Relaxed structures: P-3m1 CaO2H2(0001) on P4/ncc Sr3SiO5(101)

8 cells of CaO2H2(0001) on 1 of Sr3SiO5(101), with [11-20] along [010]; the film is strained by +3.5% and −3.4% in the plane and +0.1% along its normal. The learned potential PET-MAD placed the film on the substrate, for up to three pairs of terminations. DFT then relaxed up to 6 Å on each side of the interface, with the rest of the substrate held and the rest of the film rigid, and the same atoms of each slab alone.

The interface (32 Ca, 64 H, 134 O, 14 Si and 42 Sr atoms), relaxed in r2SCAN+rVV10:
286
Lattice="6.9025 0 0 0 12.8065 0 0 0 51.84" pbc="T T F"
O 4.913 7.38 6.737
O 0.039 10.204 6.653
O 1.435 1.945 6.846
Sr 4.877 10.963 7.137
O 6.032 0.419 7.431
Sr 1.24 4.508 7.384
O 2.392 6.673 7.398
Sr 0.262 8.153 7.507
O 6.032 3.084 7.646
Si 3.61 7.797 7.61
O 3.035 9.324 7.619
Si 0.074 1.722 7.717
Sr 1.332 11.625 7.812
Sr 3.732 1.694 7.854
Sr 4.837 5.219 8.118
O 3.433 12.399 8.821
O 2.819 3.827 9.064
O 0.006 5.536 9.175
O 4.115 7.47 9.154
O 0.599 1.483 9.264
O 5.654 10.284 9.454
O 0.731 8.526 10.121
Sr 2.15 6.468 10.179
Sr 5.641 12.787 10.175
Sr 3.366 9.832 10.336
O 4.463 2.217 10.393
Si 6.835 9.906 10.505
O 0.984 11.162 10.467
Si 3.455 3.498 10.551
Sr 6.849 3.432 10.65
Sr 2.138 0.495 10.914
O 4.251 4.858 10.955
Sr 5.6 7.003 10.953
O 2.375 3.058 11.699
O 3.451 7.875 11.854
O 6.178 9.651 11.995
O 4.176 12.027 12.016
O 0 0.997 12.157
O 1.076 5.813 12.312
Sr 4.731 1.924 13.083
O 6.178 3.948 13.089
Sr 1.28 8.327 13.083
Sr 3.451 5.429 13.418
O 2.375 10.541 13.385
Si 0 5.366 13.459
O 5.826 6.595 13.533
Sr 0 11.706 13.499
Si 3.451 11.769 13.459
O 2.726 0.381 13.829
Sr 1.28 2.405 13.835
Sr 4.731 8.808 13.835
O 4.527 11.322 14.606
O 3.451 3.332 14.761
O 0.725 5.108 14.902
O 2.726 7.484 14.923
O 0 9.26 15.064
O 5.826 1.27 15.219
Sr 5.623 3.784 15.99
Sr 2.172 10.187 15.99
O 0.725 12.211 15.996
Sr 3.451 0.886 16.325
O 4.527 5.997 16.292
Si 0 0.823 16.366
O 1.076 2.051 16.44
Sr 0 7.163 16.407
Si 3.451 7.226 16.366
Sr 2.172 4.265 16.742
O 4.176 8.644 16.736
Sr 5.623 10.668 16.742
O 2.375 6.779 17.513
O 3.451 11.595 17.668
O 6.178 0.565 17.809
O 4.176 2.941 17.83
O 0 4.717 17.971
O 1.076 9.534 18.126
Sr 4.731 5.644 18.897
O 6.178 7.668 18.903
Sr 1.28 12.048 18.897
O 2.375 1.454 19.199
Sr 3.451 9.15 19.233
Sr 0 2.62 19.314
Si 3.451 2.683 19.273
Si 0 9.086 19.273
O 5.826 10.315 19.347
O 2.726 4.101 19.643
Sr 1.28 6.125 19.649
Sr 4.731 12.528 19.649
O 4.527 2.236 20.42
O 3.451 7.052 20.575
O 0.725 8.828 20.716
O 2.726 11.204 20.737
O 0.023 0.232 20.825
O 5.793 4.952 21.138
Sr 2.191 1.136 21.763
O 0.803 3.191 21.804
Sr 5.618 7.502 21.797
Sr 3.387 4.565 22.121
O 4.528 9.723 22.116
Sr 0.054 10.912 22.125
Si 3.481 10.975 22.177
Si 0.011 4.545 22.254
O 1.024 5.828 22.346
Sr 2.202 8.051 22.545
O 4.217 12.407 22.451
Sr 5.683 1.583 22.572
O 4.059 6.569 23.374
O 2.44 10.602 23.381
O 3.444 2.471 23.666
O 6.304 4.199 23.749
O 1.024 0.621 23.78
O 6.882 8.422 23.868
O 6.381 11.339 24.413
Sr 4.819 9.412 24.742
Sr 1.312 2.924 24.818
Sr 3.406 0.06 24.889
Si 3.562 6.397 24.908
Si 0.078 12.74 24.944
O 2.573 5.085 25.042
Sr 0.301 6.396 25.014
O 5.841 1.101 25.145
O 2.72 7.762 25.225
Sr 4.667 3.482 25.556
Sr 1.264 9.872 25.578
O 4.886 6.152 25.816
O 4.133 11.133 26.239
O 1.075 12.433 26.203
H 5.051 1.143 26.614
H 2.74 4.775 26.828
H 5.543 10.641 26.813
H 1.111 1.128 26.864
H 1.808 7.493 26.932
H 5.771 5.21 27.012
H 3.199 10.547 27.007
H 4.521 7.116 27.135
O 1.128 2.07 27.161
O 4.421 1.478 27.299
O 6.295 10.253 27.36
O 6.212 4.488 27.506
O 1.031 7.364 27.509
O 2.967 4.407 27.702
O 2.489 10.237 27.752
O 4.421 7.473 28.039
Ca 0.926 11.614 28.485
Ca 4.353 11.699 28.495
Ca 6.246 2.315 28.628
Ca 2.803 2.282 28.695
Ca 1.093 5.376 28.799
Ca 6.245 8.532 28.828
Ca 4.505 5.427 29.097
Ca 2.764 8.545 29.114
O 2.636 0.092 29.546
O 6.133 0.118 29.486
O 1.038 3.278 29.9
O 4.563 9.807 29.947
O 4.547 3.245 29.95
O 6.342 6.455 30.046
O 2.701 6.394 30.147
O 0.971 9.71 30.061
H 6.225 0.079 30.445
H 2.593 12.801 30.504
H 4.593 3.121 30.904
H 1.012 3.341 30.86
H 4.485 9.862 30.906
H 6.522 6.518 30.991
H 0.702 9.853 30.976
H 2.538 6.388 31.096
H 4.441 1.078 31.461
H 1.03 1.217 31.464
H 2.789 4.319 31.461
H 6.194 4.376 31.461
H 4.513 7.457 31.465
H 1.041 7.731 31.481
H 2.579 10.657 31.473
H 6.037 10.768 31.47
O 1.011 1.126 32.423
O 4.463 1.126 32.423
O 2.737 4.327 32.423
O 6.188 4.327 32.423
O 1.011 7.529 32.423
O 4.463 7.529 32.423
O 2.737 10.73 32.423
O 6.188 10.73 32.423
Ca 2.737 2.226 33.572
Ca 6.189 2.226 33.572
Ca 1.012 5.428 33.572
Ca 4.463 5.428 33.572
Ca 2.737 8.629 33.572
Ca 6.189 8.629 33.572
Ca 1.012 11.831 33.572
Ca 4.463 11.831 33.572
O 2.737 0.127 34.719
O 6.188 0.127 34.719
O 1.011 3.329 34.719
O 4.462 3.329 34.719
O 2.737 6.53 34.719
O 6.188 6.53 34.719
O 1.011 9.732 34.719
O 4.462 9.732 34.719
H 2.741 0.118 35.686
H 6.192 0.118 35.686
H 1.015 3.32 35.686
H 4.466 3.32 35.686
H 2.741 6.521 35.686
H 6.192 6.521 35.686
H 1.015 9.723 35.686
H 4.466 9.723 35.686
H 1.016 1.133 36.187
H 4.468 1.133 36.187
H 2.742 4.335 36.187
H 6.193 4.335 36.187
H 1.016 7.536 36.187
H 4.468 7.536 36.187
H 2.742 10.738 36.187
H 6.193 10.738 36.187
O 1.011 1.126 37.154
O 4.463 1.126 37.154
O 2.737 4.327 37.154
O 6.188 4.327 37.154
O 1.011 7.529 37.154
O 4.463 7.529 37.154
O 2.737 10.73 37.154
O 6.188 10.73 37.154
Ca 2.737 2.226 38.304
Ca 6.189 2.226 38.304
Ca 1.012 5.428 38.304
Ca 4.463 5.428 38.304
Ca 2.737 8.629 38.304
Ca 6.189 8.629 38.304
Ca 1.012 11.831 38.304
Ca 4.463 11.831 38.304
O 2.737 0.127 39.451
O 6.188 0.127 39.451
O 1.011 3.329 39.451
O 4.462 3.329 39.451
O 2.737 6.53 39.451
O 6.188 6.53 39.451
O 1.011 9.732 39.451
O 4.462 9.732 39.451
H 2.743 0.115 40.412
H 6.195 0.115 40.412
H 1.018 3.316 40.412
H 4.469 3.316 40.412
H 2.743 6.518 40.412
H 6.195 6.518 40.412
H 1.018 9.719 40.412
H 4.469 9.719 40.412
H 1.019 1.104 40.996
H 4.47 1.104 40.996
H 2.744 4.306 40.996
H 6.196 4.306 40.996
H 1.019 7.508 40.996
H 4.47 7.508 40.996
H 2.744 10.709 40.996
H 6.196 10.709 40.996
O 1.012 1.082 41.958
O 4.463 1.082 41.958
O 2.737 4.284 41.958
O 6.189 4.284 41.958
O 1.012 7.485 41.958
O 4.463 7.485 41.958
O 2.737 10.687 41.958
O 6.189 10.687 41.958
Ca 2.739 2.188 43.106
Ca 6.19 2.188 43.106
Ca 1.013 5.39 43.106
Ca 4.464 5.39 43.106
Ca 2.739 8.592 43.106
Ca 6.19 8.592 43.106
Ca 1.013 11.793 43.106
Ca 4.464 11.793 43.106
O 2.738 0.1 44.24
O 6.189 0.1 44.24
O 1.012 3.301 44.24
O 4.463 3.301 44.24
O 2.738 6.503 44.24
O 6.189 6.503 44.24
O 1.012 9.705 44.24
O 4.463 9.705 44.24
H 2.745 0.09 45.197
H 6.196 0.09 45.197
H 1.019 3.292 45.197
H 4.471 3.292 45.197
H 2.745 6.493 45.197
H 6.196 6.493 45.197
H 1.019 9.695 45.197
H 4.471 9.695 45.197

The strained slab of P-3m1 CaO2H2(0001) alone (32 Ca, 64 H and 64 O atoms), relaxed in r2SCAN+rVV10:
160
Lattice="6.9025 0 0 0 12.8065 0 0 0 32" pbc="T T F"
H 1.012 1.155 6.75
H 4.462 1.157 6.749
H 2.735 4.356 6.749
H 6.191 4.356 6.749
H 1.011 7.557 6.75
H 4.463 7.561 6.748
H 2.733 10.76 6.749
H 6.191 10.76 6.75
O 1.008 1.143 7.708
O 4.459 1.144 7.707
O 2.732 4.344 7.708
O 6.185 4.344 7.708
O 1.007 7.546 7.708
O 4.458 7.547 7.707
O 2.732 10.748 7.708
O 6.185 10.748 7.708
Ca 2.733 2.254 8.843
Ca 6.185 2.254 8.843
Ca 1.008 5.455 8.844
Ca 4.459 5.456 8.841
Ca 2.733 8.657 8.842
Ca 6.184 8.657 8.843
Ca 1.008 11.859 8.844
Ca 4.459 11.859 8.841
O 2.733 0.159 9.988
O 6.183 0.159 9.988
O 1.007 3.361 9.989
O 4.458 3.362 9.987
O 2.733 6.563 9.988
O 6.183 6.562 9.988
O 1.006 9.764 9.988
O 4.458 9.765 9.987
H 2.744 0.137 10.952
H 6.189 0.137 10.952
H 1.013 3.335 10.952
H 4.465 3.342 10.951
H 2.741 6.54 10.951
H 6.186 6.54 10.951
H 1.015 9.738 10.951
H 4.465 9.745 10.951
H 1.014 1.128 11.523
H 4.465 1.134 11.523
H 2.736 4.332 11.523
H 6.191 4.333 11.523
H 1.011 7.531 11.523
H 4.461 7.537 11.523
H 2.736 10.736 11.523
H 6.192 10.735 11.523
O 1.005 1.115 12.486
O 4.457 1.115 12.486
O 2.731 4.317 12.486
O 6.182 4.317 12.486
O 1.005 7.518 12.486
O 4.457 7.518 12.486
O 2.731 10.72 12.486
O 6.182 10.72 12.486
Ca 2.732 2.215 13.635
Ca 6.183 2.215 13.635
Ca 1.006 5.417 13.635
Ca 4.457 5.417 13.635
Ca 2.732 8.619 13.635
Ca 6.183 8.619 13.635
Ca 1.006 11.82 13.635
Ca 4.457 11.82 13.635
O 2.731 0.116 14.782
O 6.182 0.116 14.782
O 1.005 3.318 14.782
O 4.457 3.318 14.782
O 2.731 6.52 14.782
O 6.182 6.52 14.782
O 1.005 9.721 14.782
O 4.457 9.721 14.782
H 2.735 0.107 15.749
H 6.186 0.107 15.749
H 1.009 3.309 15.749
H 4.46 3.309 15.749
H 2.735 6.511 15.749
H 6.186 6.511 15.749
H 1.009 9.712 15.749
H 4.46 9.712 15.749
H 1.01 1.122 16.251
H 4.462 1.122 16.251
H 2.736 4.324 16.251
H 6.187 4.324 16.251
H 1.01 7.526 16.251
H 4.462 7.526 16.251
H 2.736 10.727 16.251
H 6.187 10.727 16.251
O 1.005 1.115 17.218
O 4.457 1.115 17.218
O 2.731 4.317 17.218
O 6.182 4.317 17.218
O 1.005 7.518 17.218
O 4.457 7.518 17.218
O 2.731 10.72 17.218
O 6.182 10.72 17.218
Ca 2.732 2.215 18.367
Ca 6.183 2.215 18.367
Ca 1.006 5.417 18.367
Ca 4.457 5.417 18.367
Ca 2.732 8.619 18.367
Ca 6.183 8.619 18.367
Ca 1.006 11.82 18.367
Ca 4.457 11.82 18.367
O 2.731 0.116 19.514
O 6.182 0.116 19.514
O 1.005 3.318 19.514
O 4.457 3.318 19.514
O 2.731 6.52 19.514
O 6.182 6.52 19.514
O 1.005 9.721 19.514
O 4.457 9.721 19.514
H 2.737 0.104 20.476
H 6.189 0.104 20.476
H 1.012 3.306 20.476
H 4.463 3.306 20.476
H 2.737 6.507 20.476
H 6.189 6.507 20.476
H 1.012 9.709 20.476
H 4.463 9.709 20.476
H 1.013 1.094 21.06
H 4.464 1.094 21.06
H 2.739 4.295 21.06
H 6.19 4.295 21.06
H 1.013 7.497 21.06
H 4.464 7.497 21.06
H 2.739 10.699 21.06
H 6.19 10.699 21.06
O 1.006 1.071 22.021
O 4.457 1.071 22.021
O 2.732 4.273 22.021
O 6.183 4.273 22.021
O 1.006 7.475 22.021
O 4.457 7.475 22.021
O 2.732 10.676 22.021
O 6.183 10.676 22.021
Ca 2.733 2.178 23.17
Ca 6.184 2.178 23.17
Ca 1.007 5.38 23.17
Ca 4.458 5.38 23.17
Ca 2.733 8.581 23.17
Ca 6.184 8.581 23.17
Ca 1.007 11.783 23.17
Ca 4.458 11.783 23.17
O 2.732 0.089 24.303
O 6.183 0.089 24.303
O 1.006 3.291 24.303
O 4.457 3.291 24.303
O 2.732 6.492 24.303
O 6.183 6.492 24.303
O 1.006 9.694 24.303
O 4.457 9.694 24.303
H 2.739 0.079 25.261
H 6.19 0.079 25.261
H 1.013 3.281 25.261
H 4.465 3.281 25.261
H 2.739 6.483 25.261
H 6.19 6.483 25.261
H 1.013 9.684 25.261
H 4.465 9.684 25.261

The interface (32 Ca, 64 H, 134 O, 14 Si and 42 Sr atoms), relaxed in r2SCAN+rVV10:
286
Lattice="6.9025 0 0 0 12.8065 0 0 0 51.84" pbc="T T F"
O 3.534 3.871 6.58
O 4.79 8.494 6.82
O 1.488 1.2 6.952
Sr 1.462 4.569 7.106
O 2.409 6.963 7.411
Sr 4.686 11.008 7.453
O 5.939 0.323 7.572
Sr 3.76 1.854 7.65
Si 3.482 8.158 7.743
Si 0.165 1.524 7.815
O 6.424 3.02 7.797
O 2.616 9.567 7.95
Sr 4.738 5.146 7.987
Sr 0.108 8.036 8.011
Sr 1.379 11.719 8.22
O 6.867 5.875 9.053
O 3.454 12.253 9.057
O 4.155 7.676 9.176
O 2.54 3.96 9.305
O 0.629 1.247 9.386
O 5.985 10.261 9.372
Sr 2.205 6.45 10.238
Sr 5.593 0.062 10.291
O 4.439 2.294 10.37
O 0.827 8.516 10.376
Sr 0.039 3.459 10.505
Si 3.406 3.544 10.623
Sr 3.406 9.89 10.604
Si 0.044 9.915 10.668
O 1.066 11.172 10.753
O 4.243 4.891 11.025
Sr 5.581 6.952 11.03
Sr 2.171 0.564 11.083
O 2.375 3.058 11.795
O 3.451 7.875 11.95
O 6.178 9.651 12.091
O 4.176 12.027 12.113
O 0 0.997 12.254
O 1.076 5.813 12.409
Sr 4.731 1.924 13.18
O 6.178 3.948 13.185
Sr 1.28 8.327 13.18
Sr 3.451 5.429 13.515
O 2.375 10.541 13.481
Si 0 5.366 13.555
O 5.826 6.595 13.63
Sr 0 11.706 13.596
Si 3.451 11.769 13.555
O 2.726 0.381 13.926
Sr 1.28 2.405 13.931
Sr 4.731 8.808 13.931
O 4.527 11.322 14.702
O 3.451 3.332 14.857
O 0.725 5.108 14.998
O 2.726 7.484 15.02
O 0 9.26 15.161
O 5.826 1.27 15.316
Sr 5.623 3.784 16.087
Sr 2.172 10.187 16.087
O 0.725 12.211 16.092
Sr 3.451 0.886 16.422
O 4.527 5.997 16.388
Si 0 0.823 16.462
O 1.076 2.051 16.537
Sr 0 7.163 16.503
Si 3.451 7.226 16.462
Sr 2.172 4.265 16.838
O 4.176 8.644 16.832
Sr 5.623 10.668 16.838
O 2.375 6.779 17.609
O 3.451 11.595 17.764
O 6.178 0.565 17.905
O 4.176 2.941 17.927
O 0 4.717 18.068
O 1.076 9.534 18.223
Sr 4.731 5.644 18.994
O 6.178 7.668 18.999
Sr 1.28 12.048 18.994
O 2.375 1.454 19.295
Sr 3.451 9.15 19.329
Sr 0 2.62 19.41
Si 3.451 2.683 19.369
Si 0 9.086 19.369
O 5.826 10.315 19.444
O 2.726 4.101 19.74
Sr 1.28 6.125 19.745
Sr 4.731 12.528 19.745
O 4.527 2.236 20.516
O 3.451 7.052 20.671
O 0.725 8.828 20.812
O 2.726 11.204 20.834
O 6.899 0.205 20.851
O 5.946 5.011 21.038
Sr 2.15 1.076 21.812
Sr 5.631 7.512 21.83
O 0.807 3.152 21.938
O 4.499 9.669 22.22
Si 6.889 4.528 22.274
Sr 3.506 4.561 22.331
Si 3.483 10.936 22.282
Sr 6.883 10.979 22.32
Sr 5.636 1.607 22.609
O 1.032 5.76 22.561
Sr 2.165 8.018 22.626
O 4.311 12.312 22.568
O 4.139 6.739 23.492
O 0.732 0.292 23.61
O 5.984 4.172 23.582
O 2.512 10.607 23.583
O 3.365 2.217 23.705
O 6.838 8.533 23.93
Sr 1.276 2.903 24.723
Sr 4.834 9.221 24.828
Sr 3.483 0.067 24.921
O 2.898 4.98 25.012
Si 3.573 6.45 24.986
Si 6.902 0.078 25.055
O 5.699 1.159 25.105
Sr 0.28 6.17 25.149
O 6.269 11.37 25.149
O 2.456 7.633 25.213
Sr 1.186 9.683 25.713
Sr 4.695 3.336 25.753
O 4.833 6.788 25.988
O 1.216 0.451 26.103
O 0.018 3.988 26.34
H 5.128 11.623 26.782
H 2.283 1.635 26.884
H 5.867 7.912 26.898
H 2.765 8.043 26.889
H 1.161 12.014 27.05
H 4.668 5.62 27.08
H 6.608 2.607 27.167
H 0.743 4.838 27.168
O 2.93 2.13 27.419
O 6.381 8.562 27.413
O 4.429 11.635 27.461
O 2.776 8.554 27.725
O 1.1 11.3 27.73
O 6.176 2.059 27.881
O 4.486 5.065 27.869
O 1.112 5.529 27.873
Ca 1.002 0.902 28.782
Ca 4.496 1 28.81
Ca 4.466 7.277 28.814
Ca 2.716 4.195 28.868
Ca 6.27 4.182 28.93
Ca 2.85 10.539 28.916
Ca 6.219 10.508 28.852
Ca 1.065 7.404 28.981
O 6.19 12.594 29.918
O 2.784 12.666 29.926
O 1.088 2.937 29.997
O 4.444 3.056 30.034
O 4.552 9.36 29.974
O 1.053 9.52 30.047
O 2.804 6.306 30.082
O 6.196 6.356 30.07
H 4.614 9.337 30.935
H 2.779 12.731 30.887
H 6.215 12.652 30.881
H 1.172 2.984 30.956
H 4.426 2.996 30.995
H 2.892 6.313 31.04
H 6.055 6.34 31.023
H 1.016 9.511 31.01
H 2.785 2.048 31.52
H 6.259 2.102 31.522
H 4.469 5.147 31.527
H 1.035 5.334 31.525
H 2.78 8.44 31.521
H 6.263 8.37 31.525
H 1.056 11.624 31.521
H 4.507 11.652 31.522
O 2.772 2.051 32.485
O 6.223 2.051 32.485
O 1.046 5.253 32.485
O 4.498 5.253 32.485
O 2.772 8.454 32.485
O 6.223 8.454 32.485
O 1.046 11.656 32.485
O 4.498 11.656 32.485
Ca 1.047 0.951 33.634
Ca 4.498 0.951 33.634
Ca 2.773 4.152 33.634
Ca 6.224 4.152 33.634
Ca 1.047 7.354 33.634
Ca 4.498 7.354 33.634
Ca 2.773 10.556 33.634
Ca 6.224 10.556 33.634
O 1.046 3.05 34.781
O 4.497 3.05 34.781
O 2.772 6.251 34.781
O 6.223 6.251 34.781
O 1.046 9.453 34.781
O 4.497 9.453 34.781
O 2.772 12.655 34.781
O 6.223 12.655 34.781
H 1.05 3.059 35.748
H 4.502 3.059 35.748
H 2.776 6.261 35.748
H 6.227 6.261 35.748
H 1.05 9.462 35.748
H 4.502 9.462 35.748
H 2.776 12.664 35.748
H 6.227 12.664 35.748
H 2.777 2.044 36.249
H 6.228 2.044 36.249
H 1.051 5.245 36.249
H 4.503 5.245 36.249
H 2.777 8.447 36.249
H 6.228 8.447 36.249
H 1.051 11.649 36.249
H 4.503 11.649 36.249
O 2.772 2.051 37.216
O 6.223 2.051 37.216
O 1.046 5.253 37.216
O 4.498 5.253 37.216
O 2.772 8.454 37.216
O 6.223 8.454 37.216
O 1.046 11.656 37.216
O 4.498 11.656 37.216
Ca 1.047 0.951 38.365
Ca 4.498 0.951 38.365
Ca 2.773 4.152 38.365
Ca 6.224 4.152 38.365
Ca 1.047 7.354 38.365
Ca 4.498 7.354 38.365
Ca 2.773 10.556 38.365
Ca 6.224 10.556 38.365
O 1.046 3.05 39.513
O 4.497 3.05 39.513
O 2.772 6.251 39.513
O 6.223 6.251 39.513
O 1.046 9.453 39.513
O 4.497 9.453 39.513
O 2.772 12.655 39.513
O 6.223 12.655 39.513
H 1.053 3.062 40.474
H 4.504 3.062 40.474
H 2.779 6.264 40.474
H 6.23 6.264 40.474
H 1.053 9.465 40.474
H 4.504 9.465 40.474
H 2.779 12.667 40.474
H 6.23 12.667 40.474
H 2.78 2.072 41.058
H 6.231 2.072 41.058
H 1.054 5.274 41.058
H 4.505 5.274 41.058
H 2.78 8.476 41.058
H 6.231 8.476 41.058
H 1.054 11.677 41.058
H 4.505 11.677 41.058
O 2.773 2.095 42.02
O 6.224 2.095 42.02
O 1.047 5.296 42.02
O 4.498 5.296 42.02
O 2.773 8.498 42.02
O 6.224 8.498 42.02
O 1.047 11.7 42.02
O 4.498 11.7 42.02
Ca 1.048 0.988 43.168
Ca 4.499 0.988 43.168
Ca 2.774 4.19 43.168
Ca 6.225 4.19 43.168
Ca 1.048 7.391 43.168
Ca 4.499 7.391 43.168
Ca 2.774 10.593 43.168
Ca 6.225 10.593 43.168
O 1.047 3.077 44.302
O 4.498 3.077 44.302
O 2.773 6.279 44.302
O 6.224 6.279 44.302
O 1.047 9.48 44.302
O 4.498 9.48 44.302
O 2.773 12.682 44.302
O 6.224 12.682 44.302
H 1.054 3.087 45.259
H 4.506 3.087 45.259
H 2.78 6.288 45.259
H 6.231 6.288 45.259
H 1.054 9.49 45.259
H 4.506 9.49 45.259
H 2.78 12.692 45.259
H 6.231 12.692 45.259
